Relaxed point defects in BaZn2As2 (Pnma)

Each is one defect in a periodic cell, named by the atoms that it adds and removes. Nearby atoms may have rearranged, and its site needn't be the most stable one. Unless it was free, the lattice is the bulk crystal's, which may come from another functional.

One As vacancy (As23Ba12Zn24, charge +3), loosely relaxed in r2SCAN+rVV10:
59
Lattice="-9.9523 0 0 0 0 -10.8323 0 -12.6834 0" pbc="T T T"
As -6.479 -7.36 -10.426
As -6.471 -3.201 -10.424
Zn -8.974 -7.374 -10.321
Zn -8.969 -3.199 -10.315
Zn -9.334 -11.634 -10.245
Zn -5.404 -5.286 -9.544
Zn -5.284 -1.367 -9.451
Zn -5.28 -9.194 -9.447
As -9.664 -9.517 -9.107
As -9.7 -5.288 -9.101
As -9.668 -1.062 -9.103
Ba -2.437 -3.234 -8.953
Ba -2.609 -11.641 -8.887
Ba -2.442 -7.358 -8.95
Ba -7.514 -11.636 -7.294
Ba -7.511 -7.384 -7.282
Ba -7.514 -3.189 -7.278
As -4.757 -5.28 -7.158
As -4.765 -9.541 -7.129
As -4.765 -1.011 -7.134
Zn -0.478 -9.521 -6.682
Zn -0.468 -5.274 -6.683
Zn -0.471 -1.031 -6.681
Zn -3.994 -7.363 -5.979
Zn -3.997 -3.187 -5.983
Zn -3.992 -11.617 -5.92
As -1.478 -7.395 -5.882
As -1.478 -3.149 -5.881
As -1.494 -11.619 -5.835
As -8.465 -9.529 -4.96
As -8.488 -5.291 -4.967
As -8.46 -1.052 -4.957
Zn -5.962 -5.298 -4.882
Zn -5.96 -1.09 -4.85
Zn -5.963 -9.496 -4.844
Zn -9.474 -11.632 -4.158
Zn -9.477 -7.407 -4.141
Zn -9.483 -3.171 -4.138
As -5.226 -11.633 -3.652
As -5.196 -7.398 -3.707
As -5.199 -3.187 -3.707
Ba -2.441 -9.451 -3.569
Ba -2.451 -5.275 -3.551
Ba -2.435 -1.104 -3.573
Ba -7.423 -9.502 -1.859
Ba -7.454 -5.283 -1.916
Ba -7.419 -1.058 -1.867
As -0.204 -11.622 -1.723
As -0.269 -7.417 -1.722
As -0.267 -3.149 -1.716
Zn -4.231 -11.629 -1.44
Zn -4.512 -7.369 -1.313
Zn -4.507 -3.214 -1.315
Zn -1.022 -9.527 -0.533
Zn -0.987 -5.287 -0.545
Zn -1.025 -1.042 -0.532
As -3.604 -9.53 -0.41
As -3.497 -5.295 -0.44
As -3.602 -1.049 -0.416

One As vacancy (As23Ba12Zn24, charge -3), loosely relaxed in r2SCAN+rVV10:
59
Lattice="-9.9523 0 0 0 0 -10.8323 0 -12.6834 0" pbc="T T T"
Zn -6.433 -11.59 -10.434
As -6.451 -7.372 -10.397
As -6.413 -3.076 -10.366
Zn -8.869 -11.466 -10.339
Zn -8.94 -7.338 -10.313
Zn -8.944 -3.112 -10.276
Zn -5.52 -5.255 -9.578
Zn -5.467 -0.893 -9.45
As -9.78 -9.43 -9.08
As -9.706 -5.24 -9.072
As -9.697 -1.001 -9.084
Ba -2.619 -11.571 -8.952
Ba -2.63 -7.445 -8.936
Ba -2.537 -3.134 -8.915
Ba -7.498 -11.609 -7.358
Ba -7.439 -7.441 -7.353
Ba -7.466 -3.113 -7.287
As -4.799 -9.522 -7.193
As -4.734 -5.272 -7.143
As -4.682 -1.081 -7.072
Zn -0.48 -9.469 -6.67
Zn -0.48 -5.272 -6.67
Zn -0.489 -1.043 -6.697
Zn -4 -11.559 -5.938
As -1.467 -11.606 -5.868
Zn -4.026 -7.453 -5.924
Zn -3.971 -3.162 -5.887
As -1.505 -7.366 -5.825
As -1.459 -3.165 -5.807
As -8.422 -9.477 -4.988
As -8.405 -5.259 -4.995
As -8.413 -1.029 -4.959
Zn -5.877 -9.515 -4.903
Zn -5.897 -5.283 -4.854
Zn -5.903 -1.018 -4.83
Zn -9.439 -11.592 -4.156
Zn -9.42 -7.365 -4.143
Zn -9.41 -3.146 -4.123
As -5.138 -11.606 -3.667
As -5.177 -7.374 -3.621
As -5.171 -3.159 -3.62
Ba -2.448 -9.511 -3.52
Ba -2.447 -5.286 -3.49
Ba -2.443 -0.998 -3.507
Ba -7.373 -9.45 -1.874
As -0.253 -11.586 -1.788
As -0.203 -7.337 -1.751
Ba -7.384 -5.211 -1.85
Ba -7.377 -0.875 -1.792
As -0.191 -3.136 -1.726
Zn -4.625 -11.545 -1.2
Zn -4.5 -7.427 -1.188
Zn -4.445 -3.132 -1.213
Zn -0.98 -9.478 -0.564
Zn -0.956 -5.253 -0.503
Zn -0.947 -1.003 -0.513
As -3.438 -9.509 -0.446
As -3.465 -5.273 -0.393
As -3.445 -1.012 -0.417

One As vacancy (As23Ba12Zn24, charge +1), loosely relaxed in r2SCAN+rVV10:
59
Lattice="-9.9523 0 0 0 0 -10.8323 0 -12.6834 0" pbc="T T T"
As -6.511 -11.619 -10.431
As -6.465 -7.391 -10.408
As -6.461 -3.171 -10.415
Zn -9.029 -11.649 -10.303
Zn -8.978 -7.409 -10.297
Zn -8.973 -3.181 -10.299
Zn -5.471 -9.508 -9.579
Zn -5.464 -5.28 -9.551
Zn -5.472 -1.051 -9.598
As -9.743 -9.54 -9.089
As -9.724 -5.299 -9.111
As -9.742 -1.074 -9.079
Ba -2.512 -7.401 -8.962
Ba -2.512 -3.183 -8.959
Ba -2.565 -11.65 -8.87
Ba -7.486 -11.635 -7.323
Ba -7.51 -7.399 -7.306
Ba -7.499 -3.16 -7.304
As -4.714 -9.527 -7.186
As -4.732 -1.052 -7.205
As -4.731 -5.29 -7.148
Zn -0.512 -9.547 -6.672
Zn -0.465 -5.284 -6.697
Zn -0.497 -1.016 -6.663
Zn -3.989 -7.414 -5.975
Zn -3.992 -3.154 -5.979
As -1.457 -7.405 -5.861
As -1.452 -3.163 -5.866
As -1.591 -11.625 -5.788
Zn -4.224 -11.639 -5.729
As -8.403 -9.549 -4.982
As -8.451 -5.284 -4.981
As -8.396 -1.02 -4.977
Zn -5.882 -9.582 -4.949
Zn -5.952 -5.277 -4.9
Zn -5.866 -0.969 -4.931
Zn -9.492 -11.633 -4.175
Zn -9.444 -7.414 -4.156
Zn -9.43 -3.153 -4.154
As -5.188 -7.451 -3.702
As -5.186 -3.116 -3.706
Ba -2.438 -5.28 -3.557
Ba -2.419 -9.49 -3.527
Ba -2.407 -1.095 -3.528
Ba -7.461 -9.487 -1.892
Ba -7.428 -5.274 -1.894
Ba -7.45 -1.072 -1.898
As -0.24 -11.613 -1.756
As -0.238 -7.393 -1.742
As -0.227 -3.143 -1.743
Zn -4.494 -7.396 -1.298
Zn -4.492 -3.197 -1.303
Zn -4.489 -11.635 -1.067
As -3.496 -9.519 -0.459
Zn -0.982 -9.536 -0.526
Zn -0.979 -5.272 -0.545
As -3.491 -1.07 -0.471
Zn -0.978 -1.026 -0.524
As -3.495 -5.294 -0.443

One As vacancy (As23Ba12Zn24, charge -1), loosely relaxed in r2SCAN+rVV10:
59
Lattice="-9.9523 0 0 0 0 -10.8323 0 -12.6834 0" pbc="T T T"
As -6.51 -7.382 -10.461
As -6.486 -11.666 -10.416
As -6.443 -3.189 -10.396
Zn -8.98 -11.703 -10.296
Zn -9.016 -7.431 -10.324
Zn -8.958 -3.194 -10.258
Zn -5.5 -9.507 -9.674
Zn -5.463 -5.309 -9.55
Zn -5.401 -1.077 -9.558
As -9.745 -9.574 -9.117
As -9.723 -5.321 -9.1
As -9.75 -1.101 -9.058
Ba -2.579 -11.723 -8.979
Ba -2.511 -7.48 -8.989
Ba -2.551 -3.219 -8.925
Ba -7.447 -11.704 -7.291
As -4.75 -9.433 -7.341
Ba -7.528 -7.402 -7.337
Ba -7.429 -3.119 -7.214
As -4.754 -1.021 -7.186
As -4.738 -5.274 -7.147
Zn -0.5 -9.594 -6.702
Zn -0.476 -5.306 -6.691
Zn -0.488 -1.042 -6.598
Zn -4.192 -11.531 -6.034
Zn -3.999 -7.406 -6.012
As -1.465 -7.448 -5.882
As -1.512 -3.206 -5.861
Zn -4.074 -3.079 -5.914
As -1.645 -11.634 -5.842
Zn -5.863 -9.597 -5.064
As -8.418 -9.574 -5.002
As -8.455 -5.306 -4.987
As -8.443 -1.017 -4.962
Zn -5.916 -5.328 -4.859
Zn -9.53 -11.668 -4.173
Zn -9.443 -7.435 -4.171
Zn -9.479 -3.145 -4.175
Zn -5.287 -11.697 -3.786
As -5.199 -7.533 -3.733
As -5.217 -3.218 -3.675
Ba -2.434 -9.538 -3.558
Ba -2.463 -5.326 -3.557
Ba -2.462 -1.128 -3.546
Ba -7.481 -9.527 -1.879
Ba -7.425 -5.271 -1.912
Ba -7.401 -1.149 -1.946
As -0.242 -11.663 -1.751
As -0.269 -7.445 -1.767
As -0.227 -3.205 -1.737
Zn -4.648 -11.803 -1.401
Zn -4.498 -7.496 -1.307
Zn -4.449 -3.28 -1.324
Zn -1.025 -9.596 -0.551
As -3.544 -9.647 -0.511
Zn -0.986 -5.319 -0.529
As -3.479 -1.155 -0.466
Zn -0.98 -1.1 -0.528
As -3.49 -5.396 -0.427

One As vacancy (As23Ba12Zn24, charge +2, atomic moments summing to 0.3 μB), loosely relaxed in r2SCAN+rVV10:
59
Lattice="-9.9523 0 0 0 0 -10.8323 0 -12.6834 0" pbc="T T T"
As -6.481 -7.39 -10.411
As -6.472 -3.182 -10.417
Zn -9.106 -11.627 -10.267
Zn -8.979 -7.389 -10.304
Zn -8.976 -3.19 -10.304
Zn -5.384 -9.372 -9.507
Zn -5.442 -5.292 -9.541
Zn -5.371 -1.215 -9.509
As -9.692 -9.522 -9.107
As -9.713 -5.29 -9.101
As -9.69 -1.053 -9.109
Ba -2.482 -7.373 -8.951
Ba -2.472 -3.217 -8.957
Ba -2.556 -11.637 -8.905
Ba -7.5 -11.629 -7.322
Ba -7.512 -7.391 -7.286
Ba -7.513 -3.185 -7.284
As -4.766 -5.281 -7.154
As -4.766 -9.545 -7.147
As -4.765 -1.013 -7.15
Zn -0.479 -9.52 -6.685
Zn -0.481 -5.278 -6.688
Zn -0.471 -1.033 -6.685
Zn -3.999 -7.375 -5.975
Zn -4 -3.177 -5.978
Zn -3.998 -11.619 -5.934
As -1.487 -7.398 -5.878
As -1.482 -3.153 -5.877
As -1.492 -11.619 -5.83
As -8.462 -9.526 -4.962
As -8.484 -5.289 -4.97
As -8.459 -1.047 -4.961
Zn -5.958 -9.508 -4.853
Zn -5.963 -5.294 -4.874
Zn -5.957 -1.072 -4.854
Zn -9.469 -11.628 -4.142
Zn -9.471 -7.407 -4.138
Zn -9.474 -3.165 -4.137
As -5.192 -7.402 -3.7
As -5.194 -3.177 -3.703
As -5.221 -11.63 -3.647
Ba -2.432 -9.464 -3.56
Ba -2.432 -1.088 -3.56
Ba -2.441 -5.279 -3.55
Ba -7.449 -5.283 -1.897
Ba -7.42 -9.528 -1.84
Ba -7.427 -1.03 -1.846
As -0.201 -11.621 -1.712
As -0.259 -7.415 -1.722
As -0.265 -3.15 -1.718
Zn -4.255 -11.628 -1.414
Zn -4.517 -7.38 -1.297
Zn -4.512 -3.201 -1.302
Zn -1.002 -9.535 -0.526
Zn -0.989 -5.289 -0.541
Zn -1.003 -1.029 -0.524
As -3.578 -9.532 -0.413
As -3.507 -5.293 -0.434
As -3.576 -1.046 -0.418

One As vacancy (As23Ba12Zn24, charge -2, atomic moments summing to 0.5 μB), loosely relaxed in r2SCAN+rVV10:
59
Lattice="-9.9523 0 0 0 0 -10.8323 0 -12.6834 0" pbc="T T T"
As -6.505 -7.391 -10.467
As -6.486 -11.664 -10.39
As -6.453 -3.186 -10.421
Zn -8.976 -11.701 -10.29
Zn -9.013 -7.439 -10.339
Zn -8.963 -3.195 -10.284
Zn -5.482 -9.51 -9.642
Zn -5.474 -5.306 -9.565
Zn -5.399 -1.083 -9.566
As -9.742 -9.566 -9.124
As -9.72 -5.328 -9.104
As -9.739 -1.11 -9.067
Ba -2.585 -11.723 -8.965
Ba -2.532 -7.488 -8.976
Ba -2.546 -3.22 -8.927
Ba -7.435 -11.71 -7.256
As -4.761 -9.477 -7.291
Ba -7.508 -7.422 -7.324
As -4.753 -5.279 -7.167
Ba -7.438 -3.106 -7.233
As -4.762 -1.046 -7.197
Zn -0.491 -9.563 -6.703
Zn -0.491 -5.31 -6.693
Zn -0.467 -1.057 -6.6
Zn -4.148 -11.619 -5.954
Zn -4.044 -7.42 -6.011
As -1.589 -11.632 -5.888
As -1.517 -7.436 -5.882
As -1.526 -3.21 -5.858
Zn -4.081 -3.086 -5.929
Zn -5.908 -9.626 -4.965
As -8.467 -9.547 -5.012
As -8.462 -5.305 -5.001
As -8.439 -1.037 -4.975
Zn -5.916 -5.307 -4.865
Zn -9.533 -11.673 -4.19
Zn -9.476 -7.429 -4.184
Zn -9.476 -3.145 -4.183
Zn -5.194 -11.633 -3.72
As -5.223 -7.485 -3.724
As -5.215 -3.209 -3.677
Ba -2.488 -9.57 -3.577
Ba -2.483 -5.324 -3.552
Ba -2.498 -1.084 -3.559
Ba -7.367 -1.097 -1.992
Ba -7.447 -9.572 -1.912
Ba -7.425 -5.275 -1.93
As -0.235 -11.657 -1.755
As -0.271 -7.433 -1.779
As -0.223 -3.203 -1.751
Zn -4.617 -11.794 -1.374
Zn -4.493 -7.486 -1.312
Zn -4.441 -3.277 -1.327
Zn -1.016 -9.582 -0.564
As -3.53 -9.632 -0.499
Zn -0.984 -5.318 -0.538
Zn -0.969 -1.097 -0.539
As -3.487 -5.392 -0.422
As -3.459 -1.167 -0.448

One Ba vacancy (As24Ba11Zn24, charge -2), loosely relaxed in r2SCAN+rVV10:
59
Lattice="-9.9523 0 0 0 0 -10.8323 0 -12.6834 0" pbc="T T T"
As -6.447 -11.617 -10.351
As -6.467 -7.397 -10.415
As -6.467 -3.149 -10.412
Zn -8.982 -7.41 -10.303
Zn -8.982 -3.171 -10.301
Zn -8.875 -11.64 -10.025
Zn -5.489 -5.275 -9.551
Zn -5.493 -9.533 -9.508
Zn -5.499 -1.017 -9.5
As -9.765 -9.51 -9.116
As -9.72 -5.297 -9.094
As -9.768 -1.088 -9.108
Ba -2.533 -11.644 -8.952
Ba -2.529 -7.427 -8.947
Ba -2.53 -3.173 -8.945
Ba -7.506 -7.519 -7.303
Ba -7.502 -3.053 -7.302
As -4.727 -9.484 -7.156
As -4.757 -5.278 -7.161
As -4.724 -1.072 -7.152
Zn -0.412 -9.58 -6.691
Zn -0.484 -5.287 -6.679
Zn -0.416 -0.998 -6.686
Zn -4.059 -11.617 -5.988
Zn -3.98 -7.396 -5.97
Zn -3.983 -3.157 -5.968
As -1.537 -11.629 -5.859
As -1.461 -7.417 -5.859
As -1.466 -3.16 -5.857
As -8.463 -9.557 -4.995
Zn -5.996 -9.62 -4.957
As -8.438 -5.285 -5
As -8.461 -1.02 -4.999
Zn -5.994 -0.965 -4.952
Zn -5.936 -5.292 -4.879
Zn -9.49 -11.632 -4.156
Zn -9.417 -7.433 -4.157
Zn -9.416 -3.14 -4.157
As -5.19 -11.631 -3.67
As -5.204 -7.431 -3.701
As -5.203 -3.147 -3.699
Ba -2.446 -9.526 -3.553
Ba -2.444 -5.287 -3.545
Ba -2.444 -1.034 -3.55
Ba -7.435 -9.54 -1.888
Ba -7.419 -5.268 -1.896
Ba -7.438 -0.996 -1.887
As -0.232 -7.378 -1.752
As -0.233 -3.161 -1.75
As -0.19 -11.611 -1.71
Zn -4.546 -11.641 -1.261
Zn -4.489 -7.414 -1.298
Zn -4.491 -3.176 -1.297
Zn -0.985 -9.52 -0.537
Zn -0.977 -5.276 -0.533
Zn -0.985 -1.031 -0.535
As -3.501 -9.527 -0.443
As -3.496 -5.296 -0.428
As -3.5 -1.07 -0.439

One Zn vacancy (As24Ba12Zn23, charge -2), loosely relaxed in r2SCAN+rVV10:
59
Lattice="-9.9523 0 0 0 0 -10.8323 0 -12.6834 0" pbc="T T T"
As -6.416 -11.619 -10.436
As -6.458 -7.388 -10.405
As -6.455 -3.162 -10.403
Zn -9.004 -7.415 -10.263
Zn -8.994 -3.182 -10.264
Zn -5.427 -9.539 -9.586
Zn -5.456 -5.277 -9.55
Zn -5.423 -1.018 -9.587
As -9.706 -9.489 -9.087
As -9.704 -5.301 -9.079
As -9.704 -1.12 -9.083
Ba -2.426 -11.647 -8.982
Ba -2.502 -7.429 -8.927
Ba -2.503 -3.167 -8.926
Ba -7.667 -11.63 -7.529
Ba -7.514 -7.427 -7.304
Ba -7.512 -3.142 -7.306
As -4.777 -9.513 -7.161
As -4.78 -1.046 -7.159
As -4.756 -5.279 -7.147
Zn -0.519 -9.466 -6.725
Zn -0.489 -5.286 -6.673
Zn -0.523 -1.101 -6.72
Zn -4.011 -11.621 -5.986
Zn -4.019 -7.407 -5.953
As -1.506 -11.626 -5.91
Zn -4.025 -3.147 -5.95
As -1.516 -7.379 -5.818
As -1.522 -3.194 -5.819
As -8.473 -9.52 -4.994
As -8.456 -5.282 -4.982
As -8.474 -1.047 -4.994
Zn -5.974 -9.557 -4.868
Zn -5.947 -5.289 -4.868
Zn -5.976 -1.02 -4.863
Zn -9.531 -11.625 -4.174
Zn -9.46 -7.403 -4.138
Zn -9.46 -3.163 -4.138
As -5.171 -11.629 -3.66
As -5.212 -7.414 -3.672
As -5.215 -3.162 -3.671
Ba -2.421 -9.538 -3.534
Ba -2.446 -5.286 -3.515
Ba -2.419 -1.03 -3.531
Ba -7.429 -5.269 -1.876
As -0.253 -11.613 -1.808
Ba -7.502 -9.569 -1.818
Ba -7.499 -0.965 -1.814
As -0.23 -7.383 -1.737
As -0.224 -3.16 -1.735
Zn -4.487 -7.421 -1.271
Zn -4.488 -3.169 -1.273
Zn -4.491 -11.638 -1.212
Zn -0.894 -9.572 -0.503
Zn -0.957 -5.278 -0.523
Zn -0.881 -0.985 -0.5
As -3.421 -9.506 -0.435
As -3.477 -5.296 -0.417
As -3.417 -1.089 -0.434

One interstitial As atom (As25Ba12Zn24, charge +1), loosely relaxed in r2SCAN+rVV10:
61
Lattice="-9.9523 0 0 0 0 -10.8323 0 -12.6834 0" pbc="T T T"
Zn -9.031 -11.492 -10.374
As -6.391 -11.493 -10.396
As -6.481 -7.388 -10.425
Zn -9.033 -3.323 -10.377
As -6.409 -3.299 -10.412
Zn -8.977 -7.402 -10.317
As -7.747 -1.059 -9.749
Zn -5.408 -9.396 -9.516
Zn -5.437 -5.382 -9.51
Zn -5.206 -1.048 -9.491
As -9.732 -9.498 -9.091
As -9.749 -5.329 -9.092
As -0.157 -1.062 -9.079
Ba -2.586 -11.566 -8.952
Ba -2.5 -7.405 -8.952
Ba -2.581 -3.255 -8.95
Ba -7.43 -11.6 -7.278
Ba -7.515 -7.395 -7.317
Ba -7.439 -3.216 -7.282
As -4.732 -9.481 -7.135
As -4.732 -5.302 -7.143
As -4.638 -1.058 -7.116
Zn -0.476 -9.502 -6.682
Zn -0.475 -5.284 -6.683
Zn -0.507 -1.043 -6.63
Zn -3.978 -7.384 -5.951
Zn -3.966 -11.586 -5.949
As -1.476 -7.391 -5.861
Zn -3.956 -3.202 -5.948
As -1.478 -11.596 -5.841
As -1.469 -3.187 -5.849
As -8.463 -9.499 -4.981
As -8.457 -5.302 -4.988
As -8.464 -1.061 -5.042
Zn -5.956 -9.48 -4.883
Zn -5.955 -5.325 -4.885
Zn -5.94 -1.063 -4.942
Zn -9.462 -11.62 -4.164
Zn -9.459 -3.186 -4.165
Zn -9.476 -7.397 -4.144
As -5.209 -11.614 -3.729
As -5.181 -7.401 -3.683
As -5.208 -3.185 -3.73
Ba -2.462 -1.058 -3.594
Ba -2.436 -9.483 -3.542
Ba -2.442 -5.297 -3.542
Ba -7.355 -1.037 -2.024
Ba -7.42 -9.476 -1.921
Ba -7.425 -5.31 -1.921
As -0.242 -11.604 -1.752
As -0.239 -3.144 -1.755
As -0.252 -7.371 -1.734
Zn -4.472 -11.627 -1.359
Zn -4.473 -3.192 -1.359
Zn -4.499 -7.403 -1.29
Zn -1.049 -1.039 -0.622
Zn -0.996 -9.483 -0.54
Zn -1.005 -5.274 -0.549
As -3.531 -1.069 -0.507
As -3.522 -9.522 -0.447
As -3.521 -5.294 -0.437

One interstitial As atom (As25Ba12Zn24, charge -1), loosely relaxed in r2SCAN+rVV10:
61
Lattice="-9.9523 0 0 0 0 -10.8323 0 -12.6834 0" pbc="T T T"
As -6.269 -3.368 -10.49
As -6.378 -11.497 -10.397
As -6.445 -7.356 -10.427
Zn -8.8 -3.565 -10.415
Zn -8.941 -11.499 -10.349
Zn -8.955 -7.391 -10.282
Zn -5.457 -9.396 -9.573
As -8.277 -1.45 -9.552
Zn -5.32 -5.376 -9.533
Zn -5.589 -1.099 -9.511
As -9.678 -9.45 -9.082
As -9.703 -5.361 -9.04
Ba -2.433 -3.136 -8.969
Ba -2.911 -11.535 -8.907
Ba -2.452 -7.423 -8.935
As -0.391 -0.475 -8.932
Ba -7.534 -11.694 -7.343
Ba -7.513 -7.437 -7.306
Ba -7.402 -3.277 -7.24
As -4.797 -9.476 -7.128
As -4.669 -5.319 -7.146
As -4.731 -1.076 -7.121
Zn -0.491 -9.545 -6.694
Zn -0.461 -5.296 -6.642
Zn -0.558 -1 -6.565
Zn -3.937 -3.19 -5.956
Zn -4.053 -11.599 -5.875
Zn -3.955 -7.414 -5.945
As -1.563 -11.57 -5.759
As -1.459 -7.415 -5.834
As -1.451 -3.179 -5.83
As -8.452 -9.555 -4.982
As -8.432 -5.334 -4.968
As -8.461 -1.088 -4.978
Zn -5.959 -9.529 -4.866
Zn -5.892 -5.342 -4.896
Zn -5.952 -1.07 -4.878
Zn -9.461 -11.651 -4.122
Zn -9.43 -7.444 -4.143
Zn -9.432 -3.202 -4.103
As -5.154 -7.424 -3.67
As -5.167 -3.204 -3.717
As -5.234 -11.627 -3.648
Ba -2.42 -9.49 -3.484
Ba -2.389 -5.299 -3.517
Ba -2.451 -1.05 -3.516
Ba -7.346 -5.345 -1.97
Ba -7.401 -9.502 -1.891
Ba -7.361 -1.073 -1.86
As -0.209 -11.629 -1.722
As -0.168 -7.427 -1.741
As -0.213 -3.167 -1.69
Zn -4.46 -11.595 -1.292
Zn -4.437 -7.374 -1.267
Zn -4.418 -3.23 -1.335
Zn -0.946 -9.528 -0.486
Zn -0.884 -5.336 -0.537
As -3.57 -1.072 -0.463
Zn -1.051 -0.998 -0.509
As -3.444 -9.476 -0.44
As -3.363 -5.308 -0.423

One interstitial Ba atom (As24Ba13Zn24, charge +2), loosely relaxed in r2SCAN+rVV10:
61
Lattice="-9.9523 0 0 0 0 -10.8323 0 -12.6834 0" pbc="T T T"
As -6.465 -7.39 -10.49
As -6.419 -11.582 -10.394
Zn -8.929 -7.395 -10.401
As -6.435 -3.188 -10.393
Zn -8.922 -11.563 -10.317
Zn -8.951 -3.221 -10.314
Zn -5.479 -9.457 -9.601
Zn -5.513 -5.32 -9.6
Zn -5.579 -1.044 -9.486
Ba -2.407 -11.072 -9.316
Ba -2.462 -3.744 -9.288
As -9.66 -9.45 -9.158
As -9.69 -5.358 -9.167
As -9.523 -1.054 -9.077
Ba -2.54 -7.432 -8.983
Ba -2.569 -1.059 -7.854
Ba -7.583 -11.566 -7.319
Ba -7.501 -7.409 -7.339
Ba -7.586 -3.232 -7.318
As -4.763 -9.505 -7.206
As -4.774 -5.29 -7.21
As -5.294 -1.057 -6.953
Zn -0.464 -9.48 -6.733
Zn -0.466 -5.314 -6.738
Zn -0.064 -1.053 -6.444
Zn -4.116 -11.6 -5.969
Zn -4.009 -7.394 -6.028
Zn -4.116 -3.194 -5.976
As -1.51 -11.623 -5.939
As -1.501 -7.396 -5.922
As -1.507 -3.175 -5.926
As -8.508 -9.542 -5.001
As -8.511 -5.267 -5.005
Zn -5.99 -9.552 -4.915
Zn -5.999 -5.264 -4.919
As -8.455 -1.058 -4.683
Zn -6.023 -1.068 -4.608
Zn -9.464 -7.405 -4.249
Zn -9.507 -11.606 -4.062
Zn -9.503 -3.197 -4.064
As -5.279 -7.404 -3.832
As -5.168 -11.626 -3.641
Ba -2.471 -9.487 -3.624
Ba -2.479 -5.309 -3.628
As -5.167 -3.191 -3.645
Ba -2.443 -1.054 -3.448
Ba -7.42 -9.525 -1.929
As -0.148 -7.384 -1.866
Ba -7.429 -5.243 -1.924
As -0.296 -11.593 -1.672
As -0.308 -3.18 -1.68
Ba -7.489 -1.038 -1.691
Zn -4.632 -7.407 -1.48
Zn -4.481 -11.62 -1.245
Zn -4.486 -3.206 -1.242
Zn -0.948 -9.361 -0.697
Zn -0.959 -5.412 -0.695
As -3.539 -9.377 -0.603
As -3.53 -5.449 -0.599
Zn -0.982 -1.056 -0.406
As -3.491 -1.074 -0.257

One interstitial Ba atom (As24Ba13Zn24, charge +1, atomic moments summing to 0.4 μB), loosely relaxed in r2SCAN+rVV10:
61
Lattice="-9.9523 0 0 0 0 -10.8323 0 -12.6834 0" pbc="T T T"
As -6.459 -7.39 -10.494
As -6.415 -11.582 -10.386
Zn -8.922 -7.4 -10.404
As -6.435 -3.192 -10.393
Zn -8.919 -11.566 -10.304
Zn -8.949 -3.247 -10.307
Zn -5.47 -9.457 -9.606
Zn -5.508 -5.319 -9.604
Zn -5.584 -1.05 -9.481
Ba -2.382 -11.047 -9.318
Ba -2.427 -3.754 -9.273
As -9.642 -9.443 -9.154
As -9.672 -5.374 -9.158
As -9.534 -1.073 -9.085
Ba -2.549 -7.411 -8.969
Ba -2.581 -1.033 -7.863
Ba -7.575 -11.577 -7.306
Ba -7.49 -7.409 -7.339
Ba -7.595 -3.235 -7.311
As -4.757 -9.501 -7.212
As -4.776 -5.301 -7.212
As -5.303 -1.085 -6.94
Zn -0.469 -9.473 -6.729
Zn -0.475 -5.312 -6.733
Zn -0.087 -1.058 -6.443
Zn -4.121 -11.595 -5.997
Zn -4.01 -7.395 -6.031
Zn -4.128 -3.202 -5.998
As -1.51 -11.616 -5.925
As -1.504 -7.391 -5.919
As -1.521 -3.171 -5.941
As -8.503 -9.54 -4.998
As -8.509 -5.265 -5.003
Zn -5.981 -9.548 -4.915
Zn -5.993 -5.258 -4.915
As -8.476 -1.058 -4.69
Zn -6.038 -1.072 -4.596
Zn -9.466 -7.401 -4.255
Zn -9.527 -11.605 -4.068
Zn -9.518 -3.198 -4.068
As -5.272 -7.4 -3.825
As -5.174 -11.628 -3.648
Ba -2.464 -9.487 -3.626
Ba -2.475 -5.292 -3.63
As -5.173 -3.188 -3.647
Ba -2.437 -1.053 -3.459
Ba -7.416 -9.524 -1.928
As -0.149 -7.378 -1.871
Ba -7.425 -5.245 -1.927
As -0.286 -11.589 -1.663
As -0.305 -3.191 -1.672
Ba -7.499 -1.04 -1.685
Zn -4.615 -7.405 -1.477
Zn -4.488 -11.623 -1.249
Zn -4.489 -3.201 -1.249
Zn -0.933 -9.354 -0.694
Zn -0.962 -5.42 -0.688
As -3.529 -9.383 -0.609
As -3.532 -5.439 -0.597
Zn -1.001 -1.053 -0.407
As -3.503 -1.072 -0.271

One interstitial Zn atom (As24Ba12Zn25, charge +2), loosely relaxed in r2SCAN+rVV10:
61
Lattice="-9.9523 0 0 0 0 -10.8323 0 -12.6834 0" pbc="T T T"
As -6.449 -11.635 -10.404
As -6.476 -7.391 -10.379
As -6.452 -3.139 -10.4
Zn -9.04 -11.52 -10.333
Zn -8.976 -7.402 -10.291
Zn -9.042 -3.289 -10.321
Zn -7.571 -1.045 -9.716
Zn -5.444 -9.46 -9.481
Zn -5.444 -5.322 -9.483
Zn -5.126 -1.047 -9.483
As -9.738 -9.503 -9.067
As -9.738 -5.321 -9.065
As -9.812 -1.081 -9.015
Ba -2.503 -11.586 -8.904
Ba -2.531 -7.414 -8.93
Ba -2.513 -3.246 -8.903
Ba -7.511 -7.402 -7.269
Ba -7.497 -11.535 -7.192
Ba -7.491 -3.258 -7.19
As -4.752 -9.507 -7.112
As -4.755 -5.284 -7.113
As -4.698 -1.054 -7.1
Zn -0.48 -9.492 -6.643
Zn -0.48 -5.289 -6.643
Zn -0.479 -1.05 -6.573
Zn -3.989 -11.601 -5.927
Zn -4 -7.39 -5.935
Zn -3.989 -3.187 -5.925
As -1.484 -11.61 -5.827
As -1.498 -7.391 -5.836
As -1.486 -3.173 -5.827
As -8.463 -1.054 -4.996
As -8.473 -9.491 -4.934
As -8.472 -5.306 -4.935
Zn -5.936 -1.054 -4.9
Zn -5.955 -9.485 -4.836
Zn -5.953 -5.317 -4.836
Zn -9.474 -11.616 -4.134
Zn -9.512 -7.399 -4.106
Zn -9.474 -3.18 -4.134
As -5.207 -11.626 -3.675
As -5.187 -7.398 -3.656
As -5.208 -3.166 -3.676
Ba -2.464 -9.494 -3.512
Ba -2.46 -5.291 -3.512
Ba -2.455 -1.046 -3.54
Ba -7.403 -1.04 -2.069
Ba -7.427 -9.473 -1.876
Ba -7.423 -5.292 -1.876
As -0.246 -11.598 -1.729
As -0.27 -7.383 -1.695
As -0.244 -3.167 -1.726
Zn -4.438 -11.664 -1.299
Zn -4.507 -7.409 -1.259
Zn -4.439 -3.146 -1.3
Zn -0.913 -1.043 -0.566
Zn -1.029 -9.489 -0.513
Zn -1.033 -5.287 -0.506
As -3.553 -9.537 -0.399
As -3.559 -5.279 -0.403
As -3.415 -1.066 -0.41
